Relaxed surfaces of PbBr2 (Pca21)

Miller indices refer to the conventional cell with roughly a = 7.6 Å, b = 7.0 Å, c = 7.2 Å. A slab's termination, or an adsorbate's site, needn't be the most stable one. Unless it was free, the lattice is the bulk crystal's, which may come from another functional.

A (110) slab (16 Br and 8 Pb atoms), relaxed in r2SCAN+rVV10:
24
Lattice="7.2141 0 0 0 10.4412 0 0 0 22.9622" pbc="T T F"
Br 7.136 1.933 7.143
Br 3.542 2.091 7.275
Br 4.353 5.828 7.296
Pb 1.869 10.188 7.886
Pb 1.917 4.456 8.186
Br 0.801 7.32 8.656
Br 4.604 9.44 8.932
Pb 5.529 1.801 9.57
Pb 5.372 6.668 9.88
Br 1.143 0.611 10.434
Br 3.437 4.097 10.571
Br 7.045 4.239 10.577
Br 3.437 7.613 12.385
Br 7.044 7.755 12.391
Br 4.75 0.8 12.528
Pb 1.765 5.184 13.082
Pb 1.922 10.052 13.392
Br 0.997 2.413 14.03
Br 4.408 4.533 14.306
Pb 5.524 7.396 14.776
Pb 5.476 1.664 15.076
Br 0.746 6.024 15.666
Br 7.149 9.762 15.687
Br 3.529 9.92 15.819

A (010) slab (16 Br and 8 Pb atoms), relaxed in r2SCAN+rVV10:
24
Lattice="7.2141 0 0 0 7.6284 0 0 0 27.3111" pbc="T T F"
Br 4.525 0.859 7.125
Br 0.918 2.955 7.125
Pb 1.993 0.562 8.475
Pb 5.6 3.252 8.475
Br 3.496 5.701 9.607
Br 7.103 5.741 9.607
Br 3.386 1.851 10.594
Br 6.993 1.963 10.594
Pb 1.812 4.323 11.647
Pb 5.419 7.119 11.647
Br 4.557 4.6 12.984
Br 0.949 6.843 12.984
Br 4.557 0.786 14.328
Br 0.949 3.028 14.328
Pb 1.812 0.509 15.664
Pb 5.419 3.305 15.664
Br 3.386 5.666 16.718
Br 6.993 5.777 16.718
Br 3.496 1.887 17.704
Br 7.103 1.927 17.704
Pb 1.993 4.377 18.836
Pb 5.6 7.066 18.836
Br 4.525 4.673 20.186
Br 0.918 6.77 20.186

A (111) slab (24 Br and 12 Pb atoms), relaxed in r2SCAN+rVV10 with the first 12 atoms held:
36
Lattice="10.1425 0 0 5.0113 9.16 0 0 0 26.1894" pbc="T T F"
Br 8.871 5.885 11.433
Br 13.006 7.168 11.525
Br 4.76 2.172 12.061
Pb 10.385 8.225 12.609
Pb 7.611 3.495 12.834
Pb 2.808 4.314 13.054
Pb 5.046 8.744 13.279
Br 10.476 2.59 13.455
Br 5.429 5.723 13.609
Br 7.326 0.809 14.201
Br 7.91 8.523 14.354
Br 11.437 6.304 14.756
Br 2.833 0.796 7.236
Br 14.034 8.579 7.259
Br 9.931 5.252 7.496
Pb 10.428 1.633 8.501
Pb 12.613 6.463 8.692
Pb 8.014 7.017 8.772
Br 5.372 5.323 8.993
Pb 4.81 2.41 9.173
Br 10.459 8.556 9.409
Br 2.164 3.641 9.948
Br 7.882 2.211 10.1
Br 6.407 9.075 10.565
Br 3.675 3.121 15.608
Br 8.047 4.389 15.703
Br 4.804 8.619 16.284
Pb 5.257 5.423 17.004
Pb 2.58 0.494 17.067
Pb 7.944 1.883 17.208
Pb 10.397 5.933 17.5
Br 10.478 8.929 17.453
Br 10.527 2.833 18.177
Br 7.443 7.043 18.427
Br 13.021 5.997 18.628
Br 6.101 3.385 18.864

A (120) slab (32 Br and 16 Pb atoms), relaxed in r2SCAN+rVV10 with the first 22 atoms held:
48
Lattice="7.2141 0 0 0 16.8403 0 0 0 28.6405" pbc="T T F"
Pb 1.83 6.44 11.434
Br 3.471 3.853 11.457
Br 7.078 3.898 11.478
Br 0.975 13.376 11.742
Pb 1.83 1.637 12.703
Pb 5.437 9.167 12.708
Br 4.582 14.269 13.669
Br 3.471 6.906 13.933
Br 4.582 1.463 14.045
Pb 5.437 4.364 13.978
Br 7.078 6.951 13.954
Br 0.975 16.252 14.596
Br 3.471 10.764 14.686
Br 7.078 10.809 14.707
Pb 1.83 13.351 14.663
Br 0.975 3.446 14.972
Pb 1.83 8.548 15.932
Pb 5.437 16.078 15.937
Br 4.582 4.34 16.898
Pb 5.437 11.275 17.207
Br 3.471 13.817 17.163
Br 7.078 13.862 17.184
Br 4.401 0.562 7.178
Br 0.827 2.415 8.006
Br 7.025 13.632 8.225
Br 3.443 13.828 8.262
Pb 1.888 16.491 8.281
Pb 5.544 2.128 9.404
Pb 1.754 11.823 9.516
Br 4.328 7.514 10.406
Pb 5.356 14.187 10.588
Br 3.368 16.767 10.714
Br 6.968 0.051 10.759
Br 4.506 11.383 10.808
Br 0.788 9.297 11.176
Br 4.395 8.418 17.464
Br 0.899 6.332 17.832
Br 3.361 0.824 17.881
Br 6.975 0.949 17.926
Pb 1.749 3.528 18.052
Br 0.721 10.201 18.234
Pb 5.361 5.893 19.125
Pb 1.937 15.587 19.237
Pb 5.495 1.225 20.36
Br 7.05 3.887 20.378
Br 3.418 4.083 20.415
Br 4.434 15.3 20.635
Br 0.794 0.313 21.463

A (001) slab (16 Br and 8 Pb atoms), relaxed in r2SCAN+rVV10 with the first 8 atoms held:
24
Lattice="7.1293 0 0 0 7.6284 0 0 0 27.737" pbc="T T F"
Pb 5.156 0.402 11.671
Pb 1.973 4.216 11.671
Br 3.089 1.882 13.313
Br 4.04 5.696 13.313
Br 6.446 0.812 14.424
Br 0.684 4.627 14.424
Pb 5.156 3.412 15.278
Pb 1.973 7.227 15.278
Br 6.183 0.728 7.67
Br 0.947 4.543 7.67
Pb 5.435 3.464 8.34
Pb 1.694 7.278 8.34
Br 3.079 2.04 9.615
Br 4.05 5.854 9.615
Br 6.318 3.166 11.023
Br 0.811 6.98 11.023
Br 3.11 1.907 17.019
Br 4.019 5.721 17.019
Br 6.712 2.972 17.654
Br 0.417 6.786 17.654
Pb 4.947 0.927 19.023
Pb 2.182 4.741 19.023
Br 4.189 3.127 20.589
Br 2.941 6.941 20.589

A (210) slab (32 Br and 16 Pb atoms), relaxed in r2SCAN+rVV10 with the first 24 atoms held:
48
Lattice="7.2141 0 0 0 16.1709 0 0 0 29.1578" pbc="T T F"
Pb 5.437 5.149 11.612
Br 0.975 3.818 11.858
Pb 1.83 13.613 12.321
Br 0.975 10.698 12.503
Br 3.471 16.134 12.651
Br 7.078 16.158 12.695
Br 3.471 7.21 13.1
Br 7.078 7.234 13.144
Br 4.582 12.67 13.291
Pb 5.437 9.755 13.474
Br 4.582 3.379 13.936
Pb 1.83 2.049 14.182
Pb 5.437 15.033 14.976
Br 0.975 13.703 15.222
Pb 1.83 7.327 15.684
Br 0.975 4.412 15.867
Br 3.471 9.848 16.014
Br 7.078 9.872 16.058
Br 3.471 0.924 16.463
Br 7.078 0.947 16.507
Br 4.582 6.384 16.654
Pb 5.437 3.469 16.837
Br 4.582 13.264 17.299
Pb 1.83 11.933 17.545
Br 4.38 16.065 7.275
Pb 1.873 14.686 7.854
Br 0.948 0.849 9.115
Pb 1.856 3.994 9.173
Br 7.108 6.163 9.264
Br 3.557 6.274 9.375
Br 3.495 13.455 9.758
Br 7.082 13.474 9.77
Br 4.564 2.779 9.987
Pb 5.407 15.929 10.063
Br 4.472 9.773 10.649
Pb 1.973 8.332 10.929
Pb 5.58 8.75 18.229
Br 0.865 7.309 18.509
Pb 1.8 1.153 19.095
Br 0.957 14.303 19.171
Br 3.475 3.608 19.387
Br 7.102 3.627 19.4
Br 7.164 10.808 19.782
Br 3.501 10.919 19.894
Br 4.555 0.062 20.043
Pb 5.463 13.088 19.985
Pb 5.48 2.396 21.303
Br 0.773 1.017 21.883
